Relaxed structures: Im-3m Li(110) on Pmmn Cu3Ge(100)

14 cells of Li(110) on 5 of Cu3Ge(100), with [2-21] along [012]; the film is strained by +0.4% and −1.7% in the plane and +0.7% along its normal. The learned potential PET-MAD placed the film on the substrate, for up to three pairs of terminations. DFT then relaxed up to 6 Å on each side of the interface, with the rest of the substrate held and the rest of the film rigid, and the same atoms of each slab alone.

The interface (Cu90Ge30Li70), relaxed in r2SCAN+rVV10:
190
Lattice="-9.0388 5.2182 0 -4.5194 -10.4363 0 0 0 35.84" pbc="T T F"
Ge -5.293 -7.824 6.69
Ge -9.812 -2.605 6.69
Ge -5.293 -2.605 6.69
Ge -9.812 2.613 6.69
Ge -5.293 2.613 6.69
Cu -7.529 -6.539 6.837
Cu -3.01 -6.539 6.837
Cu -9.791 -5.214 6.824
Cu -5.272 -5.214 6.824
Cu -12.046 -3.892 6.836
Cu -7.527 -3.892 6.836
Cu -3.007 -3.892 6.836
Cu -7.529 -1.321 6.837
Cu -3.01 -1.321 6.837
Cu -9.791 0.004 6.824
Cu -5.272 0.004 6.824
Cu -0.752 0.004 6.824
Cu -7.527 1.326 6.836
Cu -3.007 1.326 6.836
Cu -7.529 3.897 6.837
Cu -6.022 -9.104 8.891
Cu -8.327 -7.825 8.901
Cu -3.807 -7.825 8.901
Cu -10.54 -6.545 8.889
Cu -6.021 -6.545 8.889
Ge -12.759 -5.215 8.857
Ge -8.24 -5.215 8.857
Ge -3.721 -5.215 8.857
Cu -10.541 -3.886 8.891
Cu -6.022 -3.886 8.891
Cu -8.327 -2.607 8.901
Cu -3.807 -2.607 8.901
Cu -10.54 -1.327 8.889
Cu -6.021 -1.327 8.889
Cu -1.502 -1.327 8.889
Ge -8.24 0.003 8.857
Ge -3.721 0.003 8.857
Cu -10.541 1.332 8.891
Cu -6.022 1.332 8.891
Cu -8.327 2.611 8.901
Cu -7.519 -6.515 10.944
Cu -2.999 -6.515 10.944
Cu -9.772 -5.218 10.941
Cu -5.252 -5.218 10.941
Cu -12.037 -3.92 10.945
Cu -7.518 -3.92 10.945
Cu -2.998 -3.92 10.945
Cu -7.519 -1.297 10.944
Cu -2.999 -1.297 10.944
Cu -9.772 0 10.941
Cu -5.252 0 10.941
Cu -0.733 0 10.941
Cu -7.518 1.298 10.945
Cu -2.998 1.298 10.945
Cu -7.519 3.921 10.944
Ge -5.298 -7.827 10.973
Ge -9.818 -2.609 10.973
Ge -5.298 -2.609 10.973
Ge -9.818 2.609 10.973
Ge -5.298 2.609 10.973
Cu -6.035 -9.128 13.021
Cu -8.293 -7.815 13.037
Cu -3.773 -7.839 13.027
Cu -10.553 -6.521 13.042
Cu -6.05 -6.523 13.022
Ge -12.76 -5.225 13.008
Ge -8.256 -5.205 13.005
Ge -3.728 -5.225 12.974
Cu -10.558 -3.902 13.043
Cu -6.053 -3.892 13.022
Cu -3.764 -2.607 13.02
Cu -10.542 -1.321 13.021
Cu -6.04 -1.295 13.024
Cu -1.492 -1.322 13.015
Ge -8.231 -0.004 13.017
Ge -3.721 0.007 12.983
Cu -10.522 1.3 13.01
Cu -6.038 1.328 13.035
Cu -8.284 -2.6 13.057
Cu -8.263 2.606 13.055
Cu -2.955 -3.961 15.01
Cu -2.972 -1.268 15.041
Ge -5.344 -7.803 15.093
Cu -7.536 -6.485 15.114
Cu -3.006 -6.514 15.051
Cu -9.774 -5.212 15.124
Cu -5.264 -5.177 15.054
Cu -12.068 -3.927 15.112
Cu -7.534 -3.925 15.132
Ge -9.831 -2.628 15.142
Ge -5.305 -2.577 15.077
Cu -9.733 -0.059 15.111
Cu -5.223 0.041 15.077
Cu -0.724 -0.009 15.092
Cu -7.507 1.278 15.15
Cu -2.997 1.304 15.078
Ge -9.804 2.572 15.115
Ge -5.299 2.626 15.139
Cu -7.517 3.932 15.144
Cu -7.478 -1.284 15.156
Cu -3.686 -2.655 17.022
Cu -3.881 -7.75 17.145
Ge -3.777 -5.17 17.094
Cu -6.023 -9.101 17.157
Cu -8.222 -7.849 17.221
Cu -10.555 -6.542 17.225
Cu -6.048 -6.407 17.185
Cu -10.648 -3.947 17.206
Cu -6.01 -3.753 17.182
Cu -8.313 -2.583 17.24
Cu -10.672 -1.417 17.201
Cu -1.494 -1.411 17.154
Cu -5.882 -1.217 17.199
Ge -3.626 -0.047 17.189
Cu -10.552 1.184 17.158
Cu -5.983 1.358 17.224
Ge -12.86 -5.201 17.256
Ge -8.267 -5.188 17.285
Ge -8.244 -0.018 17.292
Cu -8.296 2.59 17.259
Li -1.412 -0.114 19.331
Li -6.191 -7.694 19.371
Li -9.117 -6.725 19.39
Li -6.542 -4.749 19.412
Li -9.353 -3.79 19.391
Li -12.238 -3.421 19.359
Li -4.131 -2.239 19.353
Li -6.993 -1.735 19.374
Li -9.707 -0.821 19.399
Li -4.452 0.838 19.416
Li -7.306 1.268 19.43
Li -10.157 2.207 19.389
Li -7.509 4.092 19.438
Li -3.598 -5.67 19.501
Li -4.622 -9.519 21.928
Li -10.733 -5.022 21.926
Li -2.372 -4.249 21.93
Li -5.273 -3.556 21.912
Li -11.067 -2.04 21.887
Li -2.704 -1.252 21.917
Li -5.631 -0.564 21.913
Li -3.016 1.714 21.944
Li -5.928 2.441 21.905
Li -4.965 -6.565 21.98
Li -7.843 -5.759 21.96
Li -8.167 -2.782 21.964
Li -8.527 0.205 21.975
Li -8.852 3.168 21.965
Li -6.23 -7.651 24.435
Li -9.136 -6.906 24.435
Li -3.648 -5.415 24.435
Li -6.553 -4.669 24.435
Li -9.458 -3.924 24.435
Li -12.364 -3.179 24.435
Li -3.971 -2.433 24.435
Li -6.876 -1.688 24.435
Li -9.781 -0.942 24.435
Li -1.388 -0.197 24.435
Li -4.293 0.549 24.435
Li -7.199 1.294 24.435
Li -10.104 2.04 24.435
Li -7.521 4.276 24.435
Li -4.609 -9.519 26.865
Li -4.931 -6.537 26.865
Li -7.837 -5.791 26.865
Li -10.742 -5.046 26.865
Li -2.349 -4.301 26.865
Li -5.254 -3.555 26.865
Li -8.16 -2.81 26.865
Li -11.065 -2.064 26.865
Li -2.672 -1.319 26.865
Li -5.577 -0.573 26.865
Li -8.482 0.172 26.865
Li -2.995 1.663 26.865
Li -5.9 2.409 26.865
Li -8.805 3.154 26.865
Li -6.231 -7.647 29.241
Li -9.136 -6.902 29.241
Li -3.648 -5.411 29.241
Li -6.554 -4.665 29.241
Li -9.459 -3.92 29.241
Li -12.364 -3.174 29.241
Li -3.971 -2.429 29.241
Li -6.877 -1.683 29.241
Li -9.782 -0.938 29.241
Li -1.389 -0.192 29.241
Li -4.294 0.553 29.241
Li -7.199 1.298 29.241
Li -10.105 2.044 29.241
Li -7.522 4.28 29.241

The strained slab of Im-3m Li(110) alone (Li70), relaxed in r2SCAN+rVV10:
70
Lattice="-9.0388 5.2182 0 -4.5194 -10.4363 0 0 0 23.04" pbc="T T F"
Li -6.23 -7.649 6.716
Li -9.136 -6.903 6.716
Li -3.648 -5.412 6.716
Li -6.553 -4.667 6.716
Li -9.459 -3.922 6.716
Li -12.364 -3.176 6.716
Li -3.971 -2.431 6.716
Li -6.876 -1.685 6.716
Li -9.781 -0.94 6.716
Li -1.388 -0.194 6.716
Li -4.294 0.551 6.716
Li -7.199 1.297 6.716
Li -10.104 2.042 6.716
Li -7.522 4.278 6.716
Li -4.61 -9.519 9.092
Li -4.932 -6.537 9.092
Li -7.838 -5.791 9.092
Li -10.743 -5.046 9.092
Li -2.35 -4.3 9.092
Li -5.255 -3.555 9.092
Li -8.161 -2.81 9.092
Li -11.066 -2.064 9.092
Li -2.673 -1.319 9.092
Li -5.578 -0.573 9.092
Li -8.483 0.172 9.092
Li -2.996 1.663 9.092
Li -5.901 2.409 9.092
Li -8.806 3.154 9.092
Li -6.229 -7.655 11.517
Li -9.134 -6.909 11.517
Li -3.646 -5.418 11.517
Li -6.552 -4.673 11.517
Li -9.457 -3.927 11.517
Li -12.362 -3.182 11.517
Li -3.969 -2.437 11.517
Li -6.874 -1.691 11.517
Li -9.78 -0.946 11.517
Li -1.387 -0.2 11.517
Li -4.292 0.545 11.517
Li -7.197 1.291 11.517
Li -10.103 2.036 11.517
Li -7.52 4.273 11.517
Li -4.607 -9.522 13.947
Li -4.93 -6.54 13.947
Li -7.835 -5.795 13.947
Li -10.741 -5.049 13.947
Li -2.348 -4.304 13.947
Li -5.253 -3.558 13.947
Li -8.158 -2.813 13.947
Li -11.063 -2.068 13.947
Li -2.67 -1.322 13.947
Li -5.576 -0.577 13.947
Li -8.481 0.169 13.947
Li -2.993 1.66 13.947
Li -5.898 2.405 13.947
Li -8.804 3.151 13.947
Li -6.229 -7.65 16.323
Li -9.135 -6.905 16.323
Li -3.647 -5.414 16.323
Li -6.552 -4.669 16.323
Li -9.458 -3.923 16.323
Li -12.363 -3.178 16.323
Li -3.97 -2.432 16.323
Li -6.875 -1.687 16.323
Li -9.78 -0.941 16.323
Li -1.387 -0.196 16.323
Li -4.293 0.55 16.323
Li -7.198 1.295 16.323
Li -10.103 2.04 16.323
Li -7.521 4.277 16.323
